Relaxed structures: BeAg2SnTe4

In BeAg2SnTe4, every Sn atom was replaced by Ti, Ge or Pb. Each began in the structure of BeAg2SnTe4, and the atoms and the lattice relaxed within its symmetry.

BeAg2TiTe4 (Ama2), relaxed in PBEsol (GPAW):
{"group": "Ama2", "cell": {"a": 8.29, "b": 8.631, "c": 12.387}, "sites": [["Ag", "4a", 0, 0, 0.0021], ["Ag", "4b", 0.25, 0.2639, 0.7529], ["Be", "4a", 0, 0, 0.5063], ["Te", "4b", 0.25, 0.0017, 0.3971], ["Te", "4b", 0.25, 0.4819, 0.3584], ["Te", "8c", 0.0078, 0.2677, 0.1167], ["Ti", "4b", 0.25, 0.2345, 0.2498]]}

BeAg2GeTe4 (Ama2), relaxed in PBEsol (GPAW):
{"group": "Ama2", "cell": {"a": 8.648, "b": 8.735, "c": 11.895}, "sites": [["Ag", "4a", 0, 0, 0.0067], ["Ag", "4b", 0.25, 0.2631, 0.7489], ["Be", "4a", 0, 0, 0.5012], ["Ge", "4b", 0.25, 0.2721, 0.2499], ["Te", "4b", 0.25, 0.0068, 0.8766], ["Te", "4b", 0.25, 0.0166, 0.3844], ["Te", "8c", 0.0065, 0.2677, 0.1161]]}

BeAg2PbTe4 (Ama2), relaxed in PBEsol (GPAW):
{"group": "Ama2", "cell": {"a": 8.676, "b": 8.854, "c": 12.611}, "sites": [["Ag", "4a", 0, 0, 0.0056], ["Ag", "4b", 0.25, 0.2618, 0.7476], ["Be", "4a", 0, 0, 0.5015], ["Pb", "4b", 0.25, 0.2676, 0.2523], ["Te", "4b", 0.25, 0.0298, 0.8843], ["Te", "4b", 0.25, 0.4921, 0.8938], ["Te", "8c", 0.0131, 0.2316, 0.6075]]}

BeAg2GeTe4 (Ama2), held on the lattice of BeAg2SnTe4, relaxed in r2SCAN (VASP):
{"group": "Ama2", "cell": {"a": 8.893, "b": 8.961, "c": 12.303}, "sites": [["Ag", "4a", 0, 0, 0.0037], ["Ag", "4b", 0.25, 0.26, 0.7492], ["Be", "4a", 0, 0, 0.5053], ["Ge", "4b", 0.25, 0.2711, 0.2493], ["Te", "4b", 0.25, 0.0004, 0.8741], ["Te", "4b", 0.25, 0.0191, 0.3842], ["Te", "8c", 0.0106, 0.2669, 0.1171]]}

BeAg2GeTe4 (Ama2), held on the lattice of BeAg2SnTe4, relaxed in PBEsol (GPAW):
{"group": "Ama2", "cell": {"a": 8.762, "b": 8.829, "c": 12.228}, "sites": [["Ag", "4a", 0, 0, 0.0035], ["Ag", "4b", 0.25, 0.2588, 0.7493], ["Be", "4a", 0, 0, 0.5038], ["Ge", "4b", 0.25, 0.2691, 0.2495], ["Te", "4b", 0.25, 0.0031, 0.8753], ["Te", "4b", 0.25, 0.0139, 0.385], ["Te", "8c", 0.0066, 0.2655, 0.1168]]}
